MgTiTeO6 (P312)

MgTiTeO6 was built from MgMnTeO6 (P312; itself a constructed crystal) by replacing Mn by Ti.

The geometry is from PBEsol (our DFT code, 420 eV cutoff) under symmetry constraints. Values from the hybrid HSE06 (our DFT code), the machine-learned potential SevenNet-l3i5 and r2SCAN (our DFT code) follow a separate relaxation.

Computing times, on virtual CPUs of a shared AMD EPYC server
Method | k-points | One run
PBEsol (our DFT code) | 7×7×7 | 36 s on 1 CPU
r2SCAN (our DFT code) | 7×7×7 | 30 s on 1 CPU
mBEEF (VASP) | 7×7×7 | not given
HSE06 (our DFT code) | 7×7×7 | 63 s on 4 CPUs
HSEsol (our DFT code) | 7×7×7 | 53 s on 4 CPUs
SevenNet-l3i5 | n/a | under 1 s on 1 CPU
PBEsol+DMFT (w2dynamics) | 10×10×10 | not given
One run is the wall time to compute the 9-atom cell from scratch, at fixed geometry with those k-points, plus any analysis of its bands, orbitals and charges, which differs between methods. DMFT's k-points and times are for primitive cells, which can have fewer atoms, and one run covers its bands and all the iterations of its loop.

Spin-orbit coupling is left out of the properties listed below, though the crystal holds Te.

Property | PBEsol | HSE06 | SevenNet-l3i5 | r2SCAN
Band gap (eV) | 2.31 | 4.23 | n/a | 2.91
Formation energy (eV/atom) | −2.122 | −2.114 | n/a | −2.256
Volume per atom (Å³) | 11.23 | 11.18 | 11.60 | 11.19
Bulk modulus (GPa) | 122 | 128 | 104 | 130
Harmonic-mean electron mass (m_e) | 0.592 | 0.699 | n/a | 0.745
Shear modulus (GPa) | 61 | 65 | 51 | 67
Debye temperature from elasticity (K) | 526 | 540 | 483 | 551
Highest TO phonon at Γ (cm⁻¹) | 659 | 713 | 633 | 687

In PBEsol the gap is indirect; the valence edge is mainly O p; the conduction edge is mainly Ti d and O p. Dynamical mean-field theory (PBEsol+DMFT in w2dynamics; U = 4.6 eV and J = 0.57 eV on Ti d; a static U of 8 eV on O p and 2 eV on Te p) describes the paramagnet at 600 K. Such results depend on U and J, and a gap is typically 0.6 eV off. The paramagnet is an insulator, whose states are 1% Ti d just below the gap and 70% just above. It has a gap of about 3.9 eV and no large unscreened d moment.

At 0 K, PBEsol finds no imaginary vibration at the zone centre.

The crystal is trigonal (P312). Its primitive cell in POSCAR format:
MgTiTeO6
1.0
5.0746 0 0
-2.5373 4.3947 0
0 0 4.5306
O Mg Ti Te
6 1 1 1
Direct
0.9963 0.3532 0.7322
0.6468 0.6431 0.7322
0.3569 0.0037 0.7322
0.6468 0.0037 0.2678
0.3569 0.3532 0.2678
0.9963 0.6431 0.2678
0 0 0
0.3333 0.6667 0.5
0.6667 0.3333 0.5

Mg has 6 O at 2.17 Å; Ti has 6 O at 1.96 Å; Te has 6 O at 1.94 Å.